Relaxed structures: WAl

The outermost plane of Al on both faces of a (001) film of WAl was replaced by Si, Cu or Pt. The film has 8 atoms in its cell. They relaxed, at the in-plane lattice that an earlier step gave it.

A (001) film of WAl, about 12 Å thick ({100} on the underlying cubic axes), relaxed in PBEsol (our DFT code):
8
Lattice="3.2391 0 0 0 3.2391 0 0 0 23.1625" pbc="T T F"
Al 1.62 0 6.593
W 0 1.62 7.972
W 1.62 0 9.392
Al 0 1.62 10.851
Al 1.62 0 12.312
W 0 1.62 13.771
W 1.62 0 15.19
Al 0 1.62 16.57

A (001) film of WAl, about 12 Å thick ({100} on the underlying cubic axes), relaxed in optB86b-vdW (VASP):
8
Lattice="3.2391 0 0 0 3.2391 0 0 0 23.1625" pbc="T T F"
Al 1.62 0 6.554
W 0 1.62 7.955
W 1.62 0 9.379
Al 0 1.62 10.848
Al 1.62 0 12.314
W 0 1.62 13.784
W 1.62 0 15.208
Al 0 1.62 16.609

A (001) film of WAl, about 12 Å thick ({100} on the underlying cubic axes), relaxed in r2SCAN (GPAW):
8
Lattice="3.2391 0 0 0 3.2391 0 0 0 23.1625" pbc="T T F"
Al 1.62 0 6.563
W 0 1.62 7.94
W 1.62 0 9.371
Al 0 1.62 10.849
Al 1.62 0 12.314
W 0 1.62 13.791
W 1.62 0 15.222
Al 0 1.62 16.6

A (001) film of WAl, about 12 Å thick ({100} on the underlying cubic axes), relaxed in optB88-vdW (CP2K):
8
Lattice="3.2391 0 0 0 3.2391 0 0 0 23.1625" pbc="T T F"
Al 1.62 0 6.52
W 0 1.62 7.931
W 1.62 0 9.368
Al 0 1.62 10.846
Al 1.62 0 12.316
W 0 1.62 13.795
W 1.62 0 15.232
Al 0 1.62 16.642

A (001) film of WAl, about 12 Å thick ({100} on the underlying cubic axes), with Si for the outermost Al, relaxed in PBEsol (our DFT code):
8
Lattice="3.2391 0 0 0 3.2391 0 0 0 22.9767" pbc="T T F"
Si 1.62 0 6.608
W 0 1.62 7.765
W 1.62 0 9.277
Al 0 1.62 10.728
Al 1.62 0 12.248
W 0 1.62 13.7
W 1.62 0 15.212
Si 0 1.62 16.369

A (001) film of WAl, about 12 Å thick ({100} on the underlying cubic axes), with Si for the outermost Al, relaxed in optB86b-vdW (VASP):
8
Lattice="3.2391 0 0 0 3.2391 0 0 0 22.9767" pbc="T T F"
Si 1.62 0 6.562
W 0 1.62 7.754
W 1.62 0 9.264
Al 0 1.62 10.727
Al 1.62 0 12.25
W 0 1.62 13.712
W 1.62 0 15.223
Si 0 1.62 16.415

A (001) film of WAl, about 12 Å thick ({100} on the underlying cubic axes), with Si for the outermost Al, relaxed in r2SCAN (GPAW):
8
Lattice="3.2391 0 0 0 3.2391 0 0 0 22.9767" pbc="T T F"
Si 1.62 0 6.582
W 0 1.62 7.746
W 1.62 0 9.265
Al 0 1.62 10.734
Al 1.62 0 12.242
W 0 1.62 13.712
W 1.62 0 15.231
Si 0 1.62 16.395

A (001) film of WAl, about 12 Å thick ({100} on the underlying cubic axes), with Si for the outermost Al, relaxed in optB88-vdW (CP2K):
8
Lattice="3.2391 0 0 0 3.2391 0 0 0 22.9767" pbc="T T F"
Si 1.62 0 6.516
W 0 1.62 7.718
W 1.62 0 9.242
Al 0 1.62 10.72
Al 1.62 0 12.257
W 0 1.62 13.735
W 1.62 0 15.259
Si 0 1.62 16.461

A (001) film of WAl, about 12 Å thick ({100} on the underlying cubic axes), with Cu for the outermost Al, relaxed in PBEsol (our DFT code):
8
Lattice="3.2391 0 0 0 3.2391 0 0 0 22.9767" pbc="T T F"
Cu 1.62 0 6.591
W 0 1.62 7.939
W 1.62 0 9.277
Al 0 1.62 10.782
Al 1.62 0 12.194
W 0 1.62 13.7
W 1.62 0 15.038
Cu 0 1.62 16.386

A (001) film of WAl, about 12 Å thick ({100} on the underlying cubic axes), with Cu for the outermost Al, relaxed in optB86b-vdW (VASP):
8
Lattice="3.2391 0 0 0 3.2391 0 0 0 22.9767" pbc="T T F"
Cu 1.62 0 6.519
W 0 1.62 7.927
W 1.62 0 9.262
Al 0 1.62 10.781
Al 1.62 0 12.196
W 0 1.62 13.714
W 1.62 0 15.05
Cu 0 1.62 16.458

A (001) film of WAl, about 12 Å thick ({100} on the underlying cubic axes), with Cu for the outermost Al, relaxed in r2SCAN (GPAW):
8
Lattice="3.2391 0 0 0 3.2391 0 0 0 22.9767" pbc="T T F"
Cu 1.62 0 6.522
W 0 1.62 7.913
W 1.62 0 9.258
Al 0 1.62 10.779
Al 1.62 0 12.197
W 0 1.62 13.718
W 1.62 0 15.064
Cu 0 1.62 16.455

A (001) film of WAl, about 12 Å thick ({100} on the underlying cubic axes), with Cu for the outermost Al, relaxed in optB88-vdW (CP2K):
8
Lattice="3.2391 0 0 0 3.2391 0 0 0 22.9767" pbc="T T F"
Cu 1.62 0 6.462
W 0 1.62 7.903
W 1.62 0 9.255
Al 0 1.62 10.78
Al 1.62 0 12.196
W 0 1.62 13.722
W 1.62 0 15.074
Cu 0 1.62 16.515

A (001) film of WAl, about 12 Å thick ({100} on the underlying cubic axes), with Pt for the outermost Al, relaxed in PBEsol (our DFT code):
8
Lattice="3.2391 0 0 0 3.2391 0 0 0 22.9767" pbc="T T F"
Pt 1.62 0 6.457
W 0 1.62 7.897
W 1.62 0 9.294
Al 0 1.62 10.78
Al 1.62 0 12.197
W 0 1.62 13.683
W 1.62 0 15.08
Pt 0 1.62 16.52

A (001) film of WAl, about 12 Å thick ({100} on the underlying cubic axes), with Pt for the outermost Al, relaxed in optB86b-vdW (VASP):
8
Lattice="3.2391 0 0 0 3.2391 0 0 0 22.9767" pbc="T T F"
Pt 1.62 0 6.4
W 0 1.62 7.888
W 1.62 0 9.28
Al 0 1.62 10.779
Al 1.62 0 12.198
W 0 1.62 13.697
W 1.62 0 15.088
Pt 0 1.62 16.576

A (001) film of WAl, about 12 Å thick ({100} on the underlying cubic axes), with Pt for the outermost Al, relaxed in r2SCAN (GPAW):
8
Lattice="3.2391 0 0 0 3.2391 0 0 0 22.9767" pbc="T T F"
Pt 1.62 0 6.388
W 0 1.62 7.879
W 1.62 0 9.275
Al 0 1.62 10.778
Al 1.62 0 12.199
W 0 1.62 13.702
W 1.62 0 15.098
Pt 0 1.62 16.588

A (001) film of WAl, about 12 Å thick ({100} on the underlying cubic axes), with Pt for the outermost Al, relaxed in optB88-vdW (CP2K):
8
Lattice="3.2391 0 0 0 3.2391 0 0 0 22.9767" pbc="T T F"
Pt 1.62 0 6.353
W 0 1.62 7.863
W 1.62 0 9.269
Al 0 1.62 10.776
Al 1.62 0 12.201
W 0 1.62 13.708
W 1.62 0 15.114
Pt 0 1.62 16.624
